Relaxed crystal structures

CsPd5SnTe2 (P4/mmm), relaxed in r2SCAN+rVV10:
{"group": "P4/mmm", "cell": {"a": 4.335, "c": 10.987}, "sites": [["Cs", "1b", 0, 0, 0.5], ["Sn", "1a", 0, 0, 0], ["Pd", "1c", 0.5, 0.5, 0], ["Pd", "4i", 0, 0.5, 0.1549], ["Te", "2h", 0.5, 0.5, 0.2941]]}

CsPd10Sn2Te4 (P4/mmm), relaxed in r2SCAN+rVV10:
{"group": "P4/mmm", "cell": {"a": 5.807, "c": 11.963}, "sites": [["Cs", "1b", 0, 0, 0.5], ["Sn", "1a", 0, 0, 0], ["Sn", "1c", 0.5, 0.5, 0], ["Pd", "2f", 0, 0.5, 0], ["Pd", "8r", 0.2498, 0.2498, 0.1575], ["Te", "4i", 0, 0.5, 0.2967]]}

CsNi10Sn2Te4 (P4/mmm), relaxed in r2SCAN+rVV10:
{"group": "P4/mmm", "cell": {"a": 5.345, "c": 12.115}, "sites": [["Cs", "1b", 0, 0, 0.5], ["Sn", "1a", 0, 0, 0], ["Sn", "1c", 0.5, 0.5, 0], ["Ni", "2f", 0, 0.5, 0], ["Ni", "8r", 0.2499, 0.2499, 0.1449], ["Te", "4i", 0, 0.5, 0.2776]]}

CsNi20Sn4Te8 (P4/mmm), relaxed in r2SCAN+rVV10:
{"group": "P4/mmm", "cell": {"a": 7.497, "c": 12.108}, "sites": [["Cs", "1b", 0, 0, 0.5], ["Sn", "1a", 0, 0, 0], ["Sn", "1c", 0.5, 0.5, 0], ["Sn", "2f", 0, 0.5, 0], ["Ni", "4j", 0.2495, 0.2495, 0], ["Ni", "8s", 0.2495, 0, 0.1481], ["Ni", "8t", 0.2496, 0.5, 0.1463], ["Te", "8r", 0.2526, 0.2526, 0.2811]]}

CsNi20Sn4Te8 (Cmmm), relaxed in r2SCAN+rVV10:
{"group": "Cmmm", "cell": {"a": 7.5, "b": 14.995, "c": 12.106}, "sites": [["Cs", "2d", 0, 0, 0.5], ["Sn", "2a", 0, 0, 0], ["Sn", "2b", 0.5, 0, 0], ["Sn", "4i", 0, 0.2492, 0], ["Ni", "8p", 0.2497, 0.1248, 0], ["Ni", "8o", 0.2498, 0, 0.1479], ["Ni", "8m", 0.25, 0.25, 0.1461], ["Ni", "8n", 0, 0.1245, 0.1482], ["Ni", "8n", 0, 0.375, 0.1459], ["Te", "16r", 0.2528, 0.1263, 0.281]]}

CsNi25Sn5Te10 (P4/m), relaxed in r2SCAN+rVV10:
{"group": "P4/m", "cell": {"a": 8.371, "c": 12.002}, "sites": [["Cs", "1b", 0, 0, 0.5], ["Sn", "1a", 0, 0, 0], ["Sn", "4j", 0.3988, 0.8002, 0], ["Ni", "4j", 0.2996, 0.1, 0], ["Ni", "1c", 0.5, 0.5, 0], ["Ni", "8l", 0.1996, 0.9005, 0.1498], ["Ni", "4i", 0, 0.5, 0.1473], ["Ni", "8l", 0.4008, 0.3012, 0.148], ["Te", "8l", 0.3043, 0.1022, 0.2838], ["Te", "2h", 0.5, 0.5, 0.285]]}

CsNi30Sn6Te12 (Cmmm), relaxed in r2SCAN+rVV10:
{"group": "Cmmm", "cell": {"a": 7.483, "b": 22.449, "c": 11.873}, "sites": [["Cs", "2d", 0, 0, 0.5], ["Sn", "2a", 0, 0, 0], ["Sn", "2b", 0.5, 0, 0], ["Sn", "4i", 0, 0.1666, 0], ["Sn", "4i", 0, 0.3328, 0], ["Ni", "8p", 0.2494, 0.0834, 0], ["Ni", "4e", 0.25, 0.25, 0], ["Ni", "8o", 0.2496, 0, 0.1513], ["Ni", "16r", 0.2498, 0.1675, 0.1497], ["Ni", "8n", 0, 0.0832, 0.1512], ["Ni", "8n", 0, 0.2498, 0.1512], ["Ni", "8n", 0, 0.4165, 0.1484], ["Te", "16r", 0.2536, 0.0849, 0.2865], ["Te", "8m", 0.25, 0.25, 0.2888]]}

CsNi25Sn5Te10 (P4/mmm), relaxed in r2SCAN+rVV10:
{"group": "P4/mmm", "cell": {"a": 3.76, "c": 50.478}, "sites": [["Cs", "1b", 0, 0, 0.5], ["Sn", "1a", 0, 0, 0], ["Sn", "2h", 0.5, 0.5, 0.1909], ["Sn", "2g", 0, 0, 0.3814], ["Ni", "1c", 0.5, 0.5, 0], ["Ni", "2g", 0, 0, 0.1909], ["Ni", "2h", 0.5, 0.5, 0.3814], ["Ni", "4i", 0, 0.5, 0.0352], ["Ni", "4i", 0, 0.5, 0.1557], ["Ni", "4i", 0, 0.5, 0.2261], ["Ni", "4i", 0, 0.5, 0.3463], ["Ni", "4i", 0, 0.5, 0.4164], ["Te", "2h", 0.5, 0.5, 0.0673], ["Te", "2g", 0, 0, 0.1237], ["Te", "2g", 0, 0, 0.2581], ["Te", "2h", 0.5, 0.5, 0.3142], ["Te", "2h", 0.5, 0.5, 0.4484]]}

CsNi25Sn5Te10 (P4/m), relaxed in r2SCAN+rVV10:
{"group": "P4/m", "cell": {"a": 8.179, "c": 12.765}, "sites": [["Cs", "1b", 0, 0, 0.5], ["Ni", "1a", 0, 0, 0], ["Ni", "4j", 0.4, 0.8006, 0], ["Sn", "4j", 0.2989, 0.1004, 0], ["Sn", "1c", 0.5, 0.5, 0], ["Ni", "8l", 0.1995, 0.9005, 0.1499], ["Ni", "4i", 0, 0.5, 0.1479], ["Ni", "8l", 0.4004, 0.3011, 0.1486], ["Te", "8l", 0.3037, 0.102, 0.2821], ["Te", "2h", 0.5, 0.5, 0.283]]}
